Relaxed structures from a DFT study of atomic H adsorbed on Ir(211) precovered with 9.1 NH per nm²

They can include metastable forms and reference structures, such as a clean host or a free molecule. Learned potentials proposed many of the starting structures, and made any amorphous part.

A slab (H10Ir72N10), relaxed in rev-vdW-DF2 with the first 36 atoms held:
92
Lattice="10.5678 0 0 -2.1136 10.3543 0 0 0 25" pbc="T T F"
Ir 9.511 0.863 6
Ir 7.397 2.589 6
Ir 5.284 4.314 6
Ir 3.17 6.04 6
Ir 1.057 7.766 6
Ir -1.057 9.492 6
Ir 3.523 0 6.788
Ir 1.409 1.726 6.788
Ir -0.705 3.451 6.788
Ir 7.75 5.177 6.788
Ir 5.636 6.903 6.788
Ir 3.523 8.629 6.788
Ir 5.988 0.863 7.575
Ir 3.875 2.589 7.575
Ir 1.761 4.314 7.575
Ir -0.352 6.04 7.575
Ir 8.102 7.766 7.575
Ir 5.988 9.492 7.575
Ir 0 0 8.363
Ir 8.454 1.726 8.363
Ir 6.341 3.451 8.363
Ir 4.227 5.177 8.363
Ir 2.114 6.903 8.363
Ir 0 8.629 8.363
Ir 2.466 0.863 9.151
Ir 0.352 2.589 9.151
Ir 8.806 4.314 9.151
Ir 6.693 6.04 9.151
Ir 4.579 7.766 9.151
Ir 2.466 9.492 9.151
Ir 7.045 0 9.938
Ir 4.932 1.726 9.938
Ir 2.818 3.451 9.938
Ir 0.705 5.177 9.938
Ir -1.409 6.903 9.938
Ir 7.045 8.629 9.938
Ir 9.507 0.858 10.714
Ir 7.393 2.572 10.699
Ir 5.273 4.307 10.702
Ir 3.163 6.031 10.72
Ir 1.052 7.754 10.702
Ir -1.072 9.483 10.699
Ir 1.399 1.722 11.455
Ir 9.862 3.441 11.455
Ir 7.74 5.162 11.494
Ir 5.627 6.898 11.46
Ir 3.52 8.618 11.46
Ir 1.396 10.342 11.494
Ir 5.986 0.861 12.286
Ir 3.879 2.594 12.307
Ir 1.745 4.295 12.317
Ir -0.348 6.045 12.307
Ir 8.1 7.763 12.286
Ir 5.988 9.491 12.309
Ir 8.409 1.701 13.136
Ir 6.332 3.437 13.056
Ir 4.214 5.13 13.137
Ir 2.07 6.88 13.137
Ir -0.013 8.617 13.056
Ir 8.439 10.305 13.136
Ir 2.493 0.841 13.811
Ir 8.78 4.336 13.811
Ir 6.736 6.033 13.805
Ir 2.45 9.532 13.805
Ir 0.366 2.606 13.924
Ir 4.575 7.761 13.963
Ir 7.075 0.027 14.713
Ir 5.002 1.684 14.7
Ir 2.785 3.51 14.708
Ir 0.768 5.157 14.708
Ir 9.104 6.963 14.7
Ir 7.065 8.663 14.713
N 0.762 0.816 14.795
N 9.101 2.635 14.795
N 5.014 5.971 14.797
N 2.734 7.833 14.797
H 0.411 0.531 15.72
H 8.892 2.235 15.72
H 4.771 5.634 15.737
H 2.452 7.527 15.737
N 4.222 2.991 15.879
N -0.028 6.46 15.879
N 6.517 10.139 15.947
N 5.982 0.793 16.153
N 1.856 4.43 16.243
N 8.035 7.745 16.153
H 1.289 3.735 16.761
H 6.421 1.359 16.897
H 4.217 3.009 16.906
H -0.009 6.459 16.906
H 8.502 8.288 16.897
H 6.236 9.795 16.88

A slab (H10Ir72N10), relaxed in rev-vdW-DF2 with the first 36 atoms held:
92
Lattice="10.5678 0 0 -2.1136 10.3543 0 0 0 25" pbc="T T F"
Ir 9.511 0.863 6
Ir 7.397 2.589 6
Ir 5.284 4.314 6
Ir 3.17 6.04 6
Ir 1.057 7.766 6
Ir -1.057 9.492 6
Ir 3.523 0 6.788
Ir 1.409 1.726 6.788
Ir -0.705 3.451 6.788
Ir 7.75 5.177 6.788
Ir 5.636 6.903 6.788
Ir 3.523 8.629 6.788
Ir 5.988 0.863 7.575
Ir 3.875 2.589 7.575
Ir 1.761 4.314 7.575
Ir -0.352 6.04 7.575
Ir 8.102 7.766 7.575
Ir 5.988 9.492 7.575
Ir 0 0 8.363
Ir 8.454 1.726 8.363
Ir 6.341 3.451 8.363
Ir 4.227 5.177 8.363
Ir 2.114 6.903 8.363
Ir 0 8.629 8.363
Ir 2.466 0.863 9.151
Ir 0.352 2.589 9.151
Ir 8.806 4.314 9.151
Ir 6.693 6.04 9.151
Ir 4.579 7.766 9.151
Ir 2.466 9.492 9.151
Ir 7.045 0 9.938
Ir 4.932 1.726 9.938
Ir 2.818 3.451 9.938
Ir 0.705 5.177 9.938
Ir -1.409 6.903 9.938
Ir 7.045 8.629 9.938
Ir 9.507 0.855 10.713
Ir 7.396 2.587 10.712
Ir 5.277 4.312 10.7
Ir 3.157 6.03 10.696
Ir 1.054 7.762 10.705
Ir -1.071 9.484 10.7
Ir 1.409 1.722 11.445
Ir -0.702 3.452 11.463
Ir 7.751 5.181 11.455
Ir 5.613 6.894 11.482
Ir 3.512 8.623 11.459
Ir 1.427 10.312 11.525
Ir 6.006 0.894 12.253
Ir 3.881 2.578 12.293
Ir 1.747 4.298 12.307
Ir -0.364 6.033 12.315
Ir 8.099 7.767 12.283
Ir 5.987 9.493 12.314
Ir 4.202 5.16 13.049
Ir 8.412 1.679 13.132
Ir 6.29 3.433 13.15
Ir 2.078 6.865 13.114
Ir -0.017 8.611 13.051
Ir 8.429 10.296 13.168
Ir 2.445 0.841 13.785
Ir 6.672 6.094 13.795
Ir 4.593 7.704 13.838
Ir 0.393 2.607 13.9
Ir 8.784 4.349 13.945
Ir 2.401 9.497 13.961
Ir 4.898 1.693 14.639
Ir 4.891 10.329 14.644
Ir 2.864 3.593 14.727
Ir 0.753 5.19 14.72
Ir -1.343 7.012 14.71
Ir 7.047 8.587 14.733
N 0.753 0.828 14.815
N 9.156 2.574 14.771
N 6.946 4.405 14.797
N 2.818 7.695 14.774
N 5.272 0.015 15.672
H 8.94 2.215 15.711
H 6.648 4.123 15.739
H 2.454 7.415 15.696
H 0.46 0.573 15.766
N 4.272 2.998 15.946
N 0.172 6.643 15.929
N 6.305 9.963 15.968
N 8.116 7.744 16.144
N 1.719 4.27 16.19
H 2.921 10.097 16.634
H 4.072 2.795 16.934
H 2.181 4.871 16.893
H -0.069 6.374 16.895
H 8.523 8.294 16.916
H 6.059 9.649 16.918

A slab (H10Ir72N10), relaxed in rev-vdW-DF2 with the first 36 atoms held:
92
Lattice="10.5678 0 0 -2.1136 10.3543 0 0 0 25" pbc="T T F"
Ir 9.511 0.863 6
Ir 7.397 2.589 6
Ir 5.284 4.314 6
Ir 3.17 6.04 6
Ir 1.057 7.766 6
Ir -1.057 9.492 6
Ir 3.523 0 6.788
Ir 1.409 1.726 6.788
Ir -0.705 3.451 6.788
Ir 7.75 5.177 6.788
Ir 5.636 6.903 6.788
Ir 3.523 8.629 6.788
Ir 5.988 0.863 7.575
Ir 3.875 2.589 7.575
Ir 1.761 4.314 7.575
Ir -0.352 6.04 7.575
Ir 8.102 7.766 7.575
Ir 5.988 9.492 7.575
Ir 0 0 8.363
Ir 8.454 1.726 8.363
Ir 6.341 3.451 8.363
Ir 4.227 5.177 8.363
Ir 2.114 6.903 8.363
Ir 0 8.629 8.363
Ir 2.466 0.863 9.151
Ir 0.352 2.589 9.151
Ir 8.806 4.314 9.151
Ir 6.693 6.04 9.151
Ir 4.579 7.766 9.151
Ir 2.466 9.492 9.151
Ir 7.045 0 9.938
Ir 4.932 1.726 9.938
Ir 2.818 3.451 9.938
Ir 0.705 5.177 9.938
Ir -1.409 6.903 9.938
Ir 7.045 8.629 9.938
Ir 9.506 0.856 10.716
Ir 7.393 2.572 10.698
Ir 5.273 4.308 10.702
Ir 3.163 6.032 10.724
Ir 1.053 7.753 10.702
Ir -1.072 9.483 10.698
Ir 1.399 1.722 11.451
Ir 9.862 3.441 11.451
Ir 7.738 5.16 11.491
Ir 5.627 6.899 11.463
Ir 3.521 8.618 11.463
Ir 1.394 10.34 11.491
Ir 5.988 0.859 12.284
Ir 3.878 2.593 12.306
Ir 1.75 4.301 12.304
Ir -0.349 6.044 12.305
Ir 8.099 7.765 12.284
Ir 5.987 9.489 12.315
Ir 8.405 1.7 13.141
Ir 6.331 3.436 13.054
Ir 4.211 5.122 13.144
Ir 2.063 6.876 13.144
Ir -0.013 8.616 13.054
Ir 8.439 10.301 13.141
Ir 2.494 0.837 13.814
Ir 8.775 4.337 13.814
Ir 6.747 6.031 13.804
Ir 2.446 9.543 13.804
Ir 0.364 2.603 13.872
Ir 4.569 7.754 13.971
Ir 7.063 0.03 14.713
Ir 4.992 1.712 14.704
Ir 2.787 3.493 14.72
Ir 0.751 5.156 14.72
Ir 9.134 6.959 14.704
Ir 7.071 8.652 14.713
N 0.761 0.829 14.787
N 9.115 2.638 14.787
N 5.03 5.961 14.797
N 2.72 7.846 14.796
H 0.418 0.577 15.724
H 8.937 2.25 15.723
H 4.825 5.585 15.731
H 2.391 7.569 15.73
N 4.276 3.076 15.901
N 0.047 6.533 15.902
N 6.509 10.129 15.938
N 5.981 0.822 16.146
N 8.064 7.75 16.146
N 1.635 4.161 16.191
H 6.423 1.381 16.893
H 4.174 2.919 16.913
H 2.092 4.72 16.932
H -0.091 6.397 16.912
H 8.523 8.295 16.893
H 6.236 9.794 16.876

A slab (H10Ir72N10), relaxed in rev-vdW-DF2 with the first 36 atoms held:
92
Lattice="10.5678 0 0 -2.1136 10.3543 0 0 0 25" pbc="T T F"
Ir 9.511 0.863 6
Ir 7.397 2.589 6
Ir 5.284 4.314 6
Ir 3.17 6.04 6
Ir 1.057 7.766 6
Ir -1.057 9.492 6
Ir 3.523 0 6.788
Ir 1.409 1.726 6.788
Ir -0.705 3.451 6.788
Ir 7.75 5.177 6.788
Ir 5.636 6.903 6.788
Ir 3.523 8.629 6.788
Ir 5.988 0.863 7.575
Ir 3.875 2.589 7.575
Ir 1.761 4.314 7.575
Ir -0.352 6.04 7.575
Ir 8.102 7.766 7.575
Ir 5.988 9.492 7.575
Ir 0 0 8.363
Ir 8.454 1.726 8.363
Ir 6.341 3.451 8.363
Ir 4.227 5.177 8.363
Ir 2.114 6.903 8.363
Ir 0 8.629 8.363
Ir 2.466 0.863 9.151
Ir 0.352 2.589 9.151
Ir 8.806 4.314 9.151
Ir 6.693 6.04 9.151
Ir 4.579 7.766 9.151
Ir 2.466 9.492 9.151
Ir 7.045 0 9.938
Ir 4.932 1.726 9.938
Ir 2.818 3.451 9.938
Ir 0.705 5.177 9.938
Ir -1.409 6.903 9.938
Ir 7.045 8.629 9.938
Ir 9.505 0.855 10.712
Ir 7.389 2.579 10.718
Ir 5.278 4.306 10.705
Ir 3.158 6.034 10.701
Ir 1.054 7.754 10.707
Ir -1.073 9.485 10.698
Ir 3.516 8.626 11.448
Ir 1.407 1.722 11.453
Ir 9.859 3.445 11.47
Ir 7.744 5.175 11.46
Ir 5.609 6.894 11.486
Ir 1.398 10.328 11.479
Ir 5.986 0.865 12.291
Ir 3.882 2.589 12.301
Ir 1.749 4.301 12.304
Ir -0.359 6.031 12.315
Ir 8.098 7.768 12.281
Ir 5.995 9.495 12.308
Ir -0.012 8.609 13.045
Ir 8.414 1.671 13.132
Ir 4.207 5.17 13.053
Ir 2.092 6.872 13.15
Ir 6.283 3.429 13.152
Ir 8.447 10.302 13.156
Ir 2.502 0.827 13.804
Ir 6.67 6.096 13.797
Ir 4.582 7.728 13.843
Ir 2.447 9.512 13.804
Ir 0.407 2.607 13.887
Ir 8.785 4.342 13.942
Ir 7.028 0.017 14.71
Ir 4.945 1.651 14.721
Ir 2.85 3.573 14.711
Ir 0.765 5.196 14.722
Ir -1.358 7.016 14.703
Ir 7.048 8.594 14.712
N 0.789 0.826 14.799
N 9.178 2.568 14.767
N 6.948 4.408 14.797
N 2.815 7.81 14.797
H 0.483 0.577 15.749
H 8.98 2.189 15.704
H 6.645 4.144 15.743
H 2.487 7.56 15.739
N 4.285 3.048 15.911
N 0.133 6.617 15.919
N 6.441 10.044 15.932
N 8.088 7.736 16.143
N 5.88 0.685 16.163
N 1.723 4.263 16.186
H 6.294 1.22 16.944
H 4.147 2.917 16.922
H 2.193 4.86 16.888
H -0.066 6.402 16.906
H 8.513 8.303 16.894
H 6.204 9.745 16.891

A slab (H11Ir72N10), relaxed in rev-vdW-DF2 with the first 36 atoms held:
93
Lattice="10.5678 0 0 -2.1136 10.3543 0 0 0 25" pbc="T T F"
Ir 9.511 0.863 6
Ir 7.397 2.589 6
Ir 5.284 4.314 6
Ir 3.17 6.04 6
Ir 1.057 7.766 6
Ir -1.057 9.492 6
Ir 3.523 0 6.788
Ir 1.409 1.726 6.788
Ir -0.705 3.451 6.788
Ir 7.75 5.177 6.788
Ir 5.636 6.903 6.788
Ir 3.523 8.629 6.788
Ir 5.988 0.863 7.575
Ir 3.875 2.589 7.575
Ir 1.761 4.314 7.575
Ir -0.352 6.04 7.575
Ir 8.102 7.766 7.575
Ir 5.988 9.492 7.575
Ir 0 0 8.363
Ir 8.454 1.726 8.363
Ir 6.341 3.451 8.363
Ir 4.227 5.177 8.363
Ir 2.114 6.903 8.363
Ir 0 8.629 8.363
Ir 2.466 0.863 9.151
Ir 0.352 2.589 9.151
Ir 8.806 4.314 9.151
Ir 6.693 6.04 9.151
Ir 4.579 7.766 9.151
Ir 2.466 9.492 9.151
Ir 7.045 0 9.938
Ir 4.932 1.726 9.938
Ir 2.818 3.451 9.938
Ir 0.705 5.177 9.938
Ir -1.409 6.903 9.938
Ir 7.045 8.629 9.938
Ir 9.512 0.858 10.715
Ir 7.391 2.587 10.697
Ir 5.276 4.303 10.695
Ir 3.165 6.03 10.69
Ir 1.049 7.762 10.693
Ir -1.066 9.489 10.721
Ir 3.528 0.005 11.438
Ir -0.705 3.46 11.439
Ir 1.409 1.731 11.47
Ir 7.702 5.187 11.525
Ir 5.625 6.892 11.466
Ir 3.54 8.59 11.512
Ir 5.993 0.857 12.279
Ir 3.864 2.569 12.304
Ir 1.732 4.302 12.323
Ir -0.357 6.033 12.281
Ir 8.115 7.782 12.277
Ir 6.009 9.515 12.265
Ir 2.099 6.893 13.026
Ir 8.425 1.702 13.149
Ir 6.317 3.42 13.051
Ir 4.182 5.123 13.079
Ir -0.031 8.568 13.163
Ir 8.399 10.288 13.19
Ir 8.802 4.299 13.77
Ir 2.451 9.472 13.778
Ir 2.506 0.862 13.889
Ir 4.483 7.773 13.919
Ir 0.352 2.656 13.984
Ir 6.685 5.921 13.959
Ir 9.146 6.826 14.632
Ir 4.879 10.352 14.605
Ir 5.005 1.853 14.73
Ir 2.872 3.448 14.724
Ir 0.934 5.312 14.738
N 4.825 5.978 14.744
N 0.723 0.881 14.788
N 9.071 2.641 14.82
Ir 7.039 8.623 14.809
N 0.762 9.433 14.805
N 7.431 6.813 15.636
N 5.18 8.669 15.62
H 0.514 0.581 15.748
H 8.725 2.341 15.742
H 4.412 5.695 15.651
H 0.527 9.13 15.757
N 6.442 1.31 15.97
N 2.393 4.885 16.025
N -0.084 6.402 15.965
H 7.663 9.392 16.07
N 3.838 2.499 16.177
H 7.247 6.534 16.607
H 4.931 8.425 16.587
H 6.165 1.007 16.916
H 4.277 3.098 16.896
H 2.067 4.511 16.932
H -0.148 6.332 16.987

A slab (H11Ir72N10), relaxed in rev-vdW-DF2 with the first 36 atoms held:
93
Lattice="10.5678 0 0 -2.1136 10.3543 0 0 0 25" pbc="T T F"
Ir 9.511 0.863 6
Ir 7.397 2.589 6
Ir 5.284 4.314 6
Ir 3.17 6.04 6
Ir 1.057 7.766 6
Ir -1.057 9.492 6
Ir 3.523 0 6.788
Ir 1.409 1.726 6.788
Ir -0.705 3.451 6.788
Ir 7.75 5.177 6.788
Ir 5.636 6.903 6.788
Ir 3.523 8.629 6.788
Ir 5.988 0.863 7.575
Ir 3.875 2.589 7.575
Ir 1.761 4.314 7.575
Ir -0.352 6.04 7.575
Ir 8.102 7.766 7.575
Ir 5.988 9.492 7.575
Ir 0 0 8.363
Ir 8.454 1.726 8.363
Ir 6.341 3.451 8.363
Ir 4.227 5.177 8.363
Ir 2.114 6.903 8.363
Ir 0 8.629 8.363
Ir 2.466 0.863 9.151
Ir 0.352 2.589 9.151
Ir 8.806 4.314 9.151
Ir 6.693 6.04 9.151
Ir 4.579 7.766 9.151
Ir 2.466 9.492 9.151
Ir 7.045 0 9.938
Ir 4.932 1.726 9.938
Ir 2.818 3.451 9.938
Ir 0.705 5.177 9.938
Ir -1.409 6.903 9.938
Ir 7.045 8.629 9.938
Ir 9.504 0.86 10.718
Ir 7.395 2.579 10.706
Ir 5.269 4.305 10.698
Ir 3.173 6.027 10.698
Ir 1.046 7.766 10.698
Ir -1.067 9.485 10.712
Ir -0.701 3.468 11.443
Ir 1.404 1.723 11.475
Ir 7.724 5.166 11.479
Ir 5.624 6.897 11.467
Ir 3.52 8.61 11.492
Ir 1.411 10.343 11.484
Ir 6.001 0.87 12.271
Ir 3.863 2.572 12.307
Ir 1.736 4.305 12.314
Ir -0.363 6.037 12.301
Ir 8.106 7.748 12.291
Ir 6.008 9.51 12.302
Ir 2.102 6.872 13.016
Ir 8.416 1.712 13.146
Ir 6.325 3.438 13.052
Ir 4.191 5.139 13.121
Ir -0.026 8.559 13.145
Ir 8.409 10.32 13.139
Ir 8.777 4.342 13.782
Ir 6.691 5.996 13.809
Ir 2.502 0.878 13.88
Ir 4.573 7.755 13.893
Ir 2.462 9.43 13.91
Ir 0.336 2.681 13.984
Ir 4.988 1.863 14.718
Ir 2.883 3.461 14.725
Ir 0.913 5.264 14.722
Ir 9.091 6.864 14.727
Ir 7.067 8.629 14.656
Ir 4.938 10.333 14.684
N 0.705 0.896 14.769
N 9.044 2.669 14.811
N 4.945 5.987 14.788
N 0.697 9.457 14.796
N 3.71 8.832 15.369
H 0.481 0.594 15.723
H 8.695 2.394 15.74
H 4.564 5.709 15.706
H 6.353 9.866 15.693
H 0.465 9.19 15.759
N 6.46 1.407 15.923
N -0.051 6.366 15.938
N 2.402 4.921 16.008
N 8.118 7.884 16.073
N 3.846 2.522 16.182
H 3.464 8.477 16.302
H 6.247 1.194 16.908
H 4.292 3.125 16.894
H 2.07 4.546 16.913
H 0.093 6.569 16.933
H 8.443 8.248 16.977

A slab (H11Ir72N10), relaxed in rev-vdW-DF2 with the first 36 atoms held:
93
Lattice="10.5678 0 0 -2.1136 10.3543 0 0 0 25" pbc="T T F"
Ir 9.511 0.863 6
Ir 7.397 2.589 6
Ir 5.284 4.314 6
Ir 3.17 6.04 6
Ir 1.057 7.766 6
Ir -1.057 9.492 6
Ir 3.523 0 6.788
Ir 1.409 1.726 6.788
Ir -0.705 3.451 6.788
Ir 7.75 5.177 6.788
Ir 5.636 6.903 6.788
Ir 3.523 8.629 6.788
Ir 5.988 0.863 7.575
Ir 3.875 2.589 7.575
Ir 1.761 4.314 7.575
Ir -0.352 6.04 7.575
Ir 8.102 7.766 7.575
Ir 5.988 9.492 7.575
Ir 0 0 8.363
Ir 8.454 1.726 8.363
Ir 6.341 3.451 8.363
Ir 4.227 5.177 8.363
Ir 2.114 6.903 8.363
Ir 0 8.629 8.363
Ir 2.466 0.863 9.151
Ir 0.352 2.589 9.151
Ir 8.806 4.314 9.151
Ir 6.693 6.04 9.151
Ir 4.579 7.766 9.151
Ir 2.466 9.492 9.151
Ir 7.045 0 9.938
Ir 4.932 1.726 9.938
Ir 2.818 3.451 9.938
Ir 0.705 5.177 9.938
Ir -1.409 6.903 9.938
Ir 7.045 8.629 9.938
Ir 9.502 0.859 10.719
Ir 7.394 2.579 10.707
Ir 5.269 4.307 10.699
Ir 3.169 6.032 10.703
Ir 1.044 7.765 10.698
Ir -1.062 9.485 10.707
Ir -0.698 3.465 11.445
Ir 1.406 1.72 11.468
Ir 7.726 5.17 11.482
Ir 5.625 6.898 11.464
Ir 3.52 8.609 11.499
Ir 1.411 10.342 11.486
Ir 6 0.872 12.278
Ir 3.86 2.573 12.309
Ir 1.752 4.305 12.307
Ir -0.362 6.034 12.286
Ir 8.106 7.76 12.294
Ir 6.005 9.5 12.3
Ir 2.09 6.864 13.027
Ir 8.404 1.705 13.145
Ir 6.324 3.438 13.052
Ir 4.201 5.151 13.13
Ir -0.027 8.558 13.149
Ir 8.413 10.325 13.128
Ir 8.779 4.356 13.787
Ir 6.694 5.996 13.82
Ir 2.508 0.888 13.886
Ir 0.33 2.644 13.948
Ir 4.593 7.766 13.896
Ir 2.457 9.427 13.912
Ir 4.969 1.878 14.719
Ir 2.866 3.484 14.721
Ir 0.795 5.284 14.708
Ir 9.171 6.827 14.735
Ir 7.081 8.638 14.666
Ir 4.945 10.329 14.701
N 0.71 0.877 14.767
N 9.054 2.671 14.794
N 4.949 5.995 14.8
N 0.69 9.466 14.797
N 3.705 8.829 15.37
H 0.487 0.557 15.716
H 8.739 2.405 15.737
H 4.58 5.725 15.723
H 0.423 9.216 15.757
H 6.281 9.78 15.763
N 6.427 1.394 15.915
N 2.315 4.954 15.939
N 8.38 8.105 15.97
N 3.831 2.557 16.186
N -0.339 5.946 16.159
H 3.466 8.47 16.302
H 6.256 1.235 16.916
H 4.287 3.157 16.894
H 2.046 4.656 16.89
H 0.081 6.521 16.908
H 8.334 8.056 16.994

A slab (H11Ir72N10), relaxed in rev-vdW-DF2 with the first 36 atoms held:
93
Lattice="10.5678 0 0 -2.1136 10.3543 0 0 0 25" pbc="T T F"
Ir 9.511 0.863 6
Ir 7.397 2.589 6
Ir 5.284 4.314 6
Ir 3.17 6.04 6
Ir 1.057 7.766 6
Ir -1.057 9.492 6
Ir 3.523 0 6.788
Ir 1.409 1.726 6.788
Ir -0.705 3.451 6.788
Ir 7.75 5.177 6.788
Ir 5.636 6.903 6.788
Ir 3.523 8.629 6.788
Ir 5.988 0.863 7.575
Ir 3.875 2.589 7.575
Ir 1.761 4.314 7.575
Ir -0.352 6.04 7.575
Ir 8.102 7.766 7.575
Ir 5.988 9.492 7.575
Ir 0 0 8.363
Ir 8.454 1.726 8.363
Ir 6.341 3.451 8.363
Ir 4.227 5.177 8.363
Ir 2.114 6.903 8.363
Ir 0 8.629 8.363
Ir 2.466 0.863 9.151
Ir 0.352 2.589 9.151
Ir 8.806 4.314 9.151
Ir 6.693 6.04 9.151
Ir 4.579 7.766 9.151
Ir 2.466 9.492 9.151
Ir 7.045 0 9.938
Ir 4.932 1.726 9.938
Ir 2.818 3.451 9.938
Ir 0.705 5.177 9.938
Ir -1.409 6.903 9.938
Ir 7.045 8.629 9.938
Ir 9.512 0.858 10.699
Ir 7.389 2.584 10.697
Ir 5.281 4.307 10.696
Ir 3.155 6.035 10.707
Ir 1.051 7.757 10.721
Ir -1.059 9.496 10.703
Ir 3.534 8.637 11.429
Ir 3.523 0.008 11.456
Ir 1.403 1.734 11.479
Ir 9.847 3.444 11.504
Ir 7.743 5.166 11.482
Ir 5.645 6.865 11.519
Ir 8.12 7.799 12.241
Ir 5.976 0.848 12.289
Ir 3.848 2.567 12.339
Ir 1.762 4.317 12.287
Ir -0.351 6.04 12.313
Ir 5.994 9.49 12.282
Ir 8.429 1.693 13.038
Ir 4.213 5.165 13.033
Ir 6.292 3.412 13.097
Ir -0.041 8.586 13.117
Ir 8.408 10.329 13.148
Ir 2.093 6.837 13.151
Ir 4.562 7.78 13.797
Ir 0.332 2.617 13.884
Ir 8.743 4.251 13.933
Ir 6.619 6.043 13.946
Ir 2.469 9.482 13.883
Ir 2.464 0.911 13.979
Ir 7.116 0.04 14.641
Ir 9.105 6.904 14.637
Ir 6.991 8.594 14.566
Ir 4.995 1.712 14.726
Ir 3.047 3.531 14.745
N 0.635 0.886 14.808
N 6.916 4.256 14.786
Ir 0.686 5.243 14.792
N 2.851 7.705 14.801
N 0.682 9.461 14.769
N -0.528 3.695 15.366
H 6.409 9.895 15.648
H 6.436 3.978 15.67
N 7.372 6.963 15.653
H 0.472 9.034 15.686
H 0.379 0.598 15.76
H 2.54 7.464 15.751
N 2.178 4.728 15.931
N 4.57 3.211 16.006
N -0.01 6.737 15.996
N 6.183 0.923 16.066
H 9.808 3.341 16.303
H 7.119 6.705 16.614
H 2.551 5.208 16.758
H 6.583 1.438 16.861
H 4.221 2.845 16.909
H -0.345 6.377 16.907

A slab (H11Ir72N10), relaxed in rev-vdW-DF2 with the first 36 atoms held:
93
Lattice="10.5678 0 0 -2.1136 10.3543 0 0 0 25" pbc="T T F"
Ir 9.511 0.863 6
Ir 7.397 2.589 6
Ir 5.284 4.314 6
Ir 3.17 6.04 6
Ir 1.057 7.766 6
Ir -1.057 9.492 6
Ir 3.523 0 6.788
Ir 1.409 1.726 6.788
Ir -0.705 3.451 6.788
Ir 7.75 5.177 6.788
Ir 5.636 6.903 6.788
Ir 3.523 8.629 6.788
Ir 5.988 0.863 7.575
Ir 3.875 2.589 7.575
Ir 1.761 4.314 7.575
Ir -0.352 6.04 7.575
Ir 8.102 7.766 7.575
Ir 5.988 9.492 7.575
Ir 0 0 8.363
Ir 8.454 1.726 8.363
Ir 6.341 3.451 8.363
Ir 4.227 5.177 8.363
Ir 2.114 6.903 8.363
Ir 0 8.629 8.363
Ir 2.466 0.863 9.151
Ir 0.352 2.589 9.151
Ir 8.806 4.314 9.151
Ir 6.693 6.04 9.151
Ir 4.579 7.766 9.151
Ir 2.466 9.492 9.151
Ir 7.045 0 9.938
Ir 4.932 1.726 9.938
Ir 2.818 3.451 9.938
Ir 0.705 5.177 9.938
Ir -1.409 6.903 9.938
Ir 7.045 8.629 9.938
Ir 9.505 0.855 10.707
Ir 7.392 2.581 10.716
Ir 5.279 4.307 10.704
Ir 3.157 6.032 10.7
Ir 1.056 7.756 10.708
Ir -1.071 9.488 10.699
Ir 3.516 8.625 11.45
Ir 1.408 1.72 11.46
Ir 9.859 3.447 11.47
Ir 7.744 5.174 11.458
Ir 5.61 6.896 11.486
Ir 1.401 10.331 11.5
Ir 5.983 0.864 12.292
Ir 3.881 2.583 12.304
Ir 1.748 4.296 12.305
Ir -0.359 6.03 12.315
Ir 8.094 7.766 12.278
Ir 5.993 9.496 12.306
Ir 4.209 5.17 13.049
Ir -0.025 8.593 13.026
Ir 8.415 1.674 13.127
Ir 6.285 3.43 13.149
Ir 8.439 10.301 13.147
Ir 2.095 6.867 13.151
Ir 6.672 6.099 13.793
Ir 4.585 7.735 13.831
Ir 2.469 9.489 13.842
Ir 2.484 0.823 13.866
Ir 0.409 2.607 13.885
Ir 8.789 4.346 13.934
Ir 7.043 0.029 14.719
Ir 4.989 1.706 14.714
Ir 2.866 3.579 14.717
Ir 0.767 5.19 14.724
Ir -1.358 7.015 14.704
Ir 7.05 8.592 14.713
N 0.736 0.834 14.799
N 9.175 2.576 14.761
N 6.953 4.415 14.791
N 2.839 7.762 14.807
H 1.188 10.102 14.995
H 0.415 0.581 15.742
H 8.978 2.203 15.699
H 6.638 4.146 15.732
H 2.518 7.497 15.746
N 4.326 3.113 15.908
N 0.13 6.612 15.92
N 6.467 10.053 15.93
N 8.087 7.73 16.145
N 5.937 0.766 16.168
N 1.727 4.257 16.189
H 6.382 1.311 16.925
H 4.187 2.962 16.916
H 2.188 4.852 16.897
H -0.069 6.399 16.907
H 8.511 8.299 16.895
H 6.232 9.762 16.892
